Relaxed structures from a DFT study of S on Cu's site at the coherent twin boundary on (111) in Cu (Fm-3m)

They can include metastable forms and reference structures, such as a clean host or a free molecule. Learned potentials proposed many of the starting structures, and made any amorphous part.

A guest at one site (Cu191S), relaxed in r2SCAN:
192
Lattice="7.5852 -4.3793 0 0 8.7586 0 0 0 33.0426" pbc="T T T"
Cu 5.042 -2.911 2.082
Cu 1.279 -0.738 2.096
Cu 3.79 -0.725 2.07
Cu 6.318 -0.734 2.07
Cu 0 1.476 2.096
Cu 2.543 1.468 2.082
Cu 5.062 1.46 2.07
Cu 1.267 3.645 2.07
Cu 6.306 3.641 2.096
Cu 3.795 3.654 2.07
Cu 0 5.822 2.082
Cu 2.523 5.839 2.07
Cu 6.319 -3.648 4.14
Cu 2.531 -1.461 4.14
Cu 5.055 -1.457 4.138
Cu 1.266 0.731 4.14
Cu 3.796 0.73 4.138
Cu 6.319 0.727 4.138
Cu 0 2.923 4.14
Cu 2.53 2.923 4.138
Cu 5.054 2.918 4.14
Cu 1.266 5.106 4.138
Cu 3.789 5.109 4.138
Cu 0 7.297 4.14
Cu 3.793 -2.19 6.197
Cu 6.321 -2.19 6.2
Cu 0 0 6.206
Cu 2.528 0 6.2
Cu 5.057 0 6.203
Cu 1.264 2.19 6.2
Cu 3.792 2.189 6.197
Cu 6.321 2.19 6.2
Cu 0 4.38 6.197
Cu 2.528 4.379 6.203
Cu 5.057 4.379 6.2
Cu 1.264 6.569 6.2
Cu 5.057 -2.92 8.266
Cu 1.265 -0.73 8.268
Cu 3.793 -0.731 8.266
Cu 6.322 -0.729 8.266
Cu 0 1.461 8.268
Cu 2.528 1.459 8.266
Cu 5.055 1.46 8.266
Cu 3.792 3.648 8.266
Cu 6.32 3.649 8.268
Cu 1.263 3.651 8.266
Cu 0 5.84 8.266
Cu 2.53 5.839 8.266
Cu 3.793 -2.19 10.333
Cu 6.321 -2.189 10.332
Cu 0 0 10.333
Cu 2.53 0 10.332
Cu 5.057 0 10.332
Cu 1.265 2.191 10.332
Cu 3.792 2.189 10.333
Cu 6.32 2.189 10.332
Cu 0 4.38 10.333
Cu 2.528 4.379 10.332
Cu 5.056 4.379 10.332
Cu 1.265 6.568 10.332
Cu 6.321 -3.649 12.392
Cu 2.529 -1.46 12.393
Cu 5.056 -1.46 12.394
Cu 1.265 0.73 12.392
Cu 3.793 0.73 12.394
Cu 6.321 0.729 12.394
Cu 0 2.92 12.393
Cu 2.529 2.92 12.394
Cu 5.056 2.919 12.393
Cu 1.264 5.109 12.394
Cu 3.792 5.109 12.394
Cu 0 7.298 12.392
Cu 5.056 -2.919 14.454
Cu 1.264 -0.73 14.453
Cu 3.792 -0.73 14.455
Cu 6.321 -0.73 14.455
Cu 0 1.46 14.453
Cu 2.529 1.46 14.454
Cu 5.056 1.46 14.455
Cu 1.264 3.65 14.455
Cu 3.793 3.649 14.455
Cu 6.321 3.649 14.453
Cu 0 5.838 14.454
Cu 2.529 5.839 14.455
Cu 3.793 -2.19 16.516
Cu 6.321 -2.19 16.516
Cu 0 0 16.516
Cu 2.528 0 16.516
Cu 5.057 0 16.516
Cu 1.264 2.19 16.516
Cu 3.793 2.19 16.516
Cu 6.321 2.19 16.516
Cu 0 4.379 16.516
Cu 2.528 4.379 16.516
Cu 5.057 4.379 16.516
Cu 1.264 6.569 16.516
Cu 6.321 -3.649 18.578
Cu 2.529 -1.46 18.577
Cu 5.056 -1.46 18.577
Cu 1.264 0.73 18.578
Cu 3.792 0.73 18.577
Cu 6.321 0.73 18.577
Cu 0 2.92 18.577
Cu 2.529 2.919 18.577
Cu 5.056 2.919 18.577
Cu 1.264 5.109 18.577
Cu 3.793 5.11 18.577
Cu 0 7.299 18.578
Cu 5.056 -2.919 20.639
Cu 1.265 -0.73 20.639
Cu 3.793 -0.73 20.638
Cu 6.321 -0.729 20.638
Cu 0 1.46 20.639
Cu 2.529 1.46 20.639
Cu 5.056 1.46 20.638
Cu 1.264 3.65 20.638
Cu 3.792 3.649 20.638
Cu 6.321 3.649 20.639
Cu 0 5.838 20.639
Cu 2.529 5.839 20.638
Cu 3.792 -2.189 22.698
Cu 6.32 -2.189 22.699
Cu 0 0 22.698
Cu 2.53 0 22.699
Cu 5.057 0 22.699
Cu 1.265 2.191 22.699
Cu 3.793 2.19 22.698
Cu 6.321 2.189 22.699
Cu 0 4.379 22.698
Cu 2.528 4.379 22.699
Cu 5.056 4.379 22.699
Cu 1.265 6.568 22.699
Cu 6.32 -3.649 24.764
Cu 2.528 -1.459 24.765
Cu 5.055 -1.46 24.766
Cu 1.265 0.73 24.764
Cu 3.793 0.731 24.766
Cu 6.322 0.729 24.766
Cu 0 2.919 24.765
Cu 2.53 2.919 24.766
Cu 5.057 2.92 24.765
Cu 1.263 5.108 24.766
Cu 3.792 5.111 24.766
Cu 0 7.298 24.764
Cu 3.792 -2.189 26.835
Cu 6.321 -2.19 26.831
Cu 0 0 26.826
Cu 2.528 0 26.831
Cu 5.057 0 26.829
Cu 1.264 2.189 26.831
Cu 3.793 2.19 26.835
Cu 6.321 2.19 26.831
Cu 0 4.379 26.835
Cu 2.528 4.379 26.829
Cu 5.057 4.379 26.831
Cu 1.264 6.569 26.831
Cu 5.054 -2.918 28.892
Cu 1.266 -0.731 28.891
Cu 3.796 -0.73 28.893
Cu 6.319 -0.727 28.893
Cu 0 1.462 28.891
Cu 2.531 1.461 28.892
Cu 5.055 1.457 28.893
Cu 3.789 3.65 28.893
Cu 6.319 3.648 28.891
Cu 1.266 3.652 28.893
Cu 0 5.836 28.892
Cu 2.53 5.836 28.893
Cu 6.306 -3.641 30.936
Cu 2.543 -1.468 30.95
Cu 1.279 0.738 30.936
Cu 0 2.936 30.95
Cu 5.042 2.911 30.95
Cu 0 7.282 30.936
Cu 5.062 -1.46 30.962
Cu 3.79 0.725 30.962
Cu 6.318 0.734 30.962
Cu 2.523 2.92 30.962
Cu 1.267 5.114 30.962
Cu 3.795 5.105 30.962
Cu 3.793 -2.19 33.037
Cu 6.307 -2.165 33.037
S 0 0 33.037
Cu 2.557 0 33.037
Cu 5.057 0 33.037
Cu 1.279 2.215 33.037
Cu 3.793 2.19 33.037
Cu 6.307 2.165 33.037
Cu 0 4.379 33.037
Cu 2.528 4.379 33.037
Cu 5.028 4.379 33.037
Cu 1.279 6.544 33.037
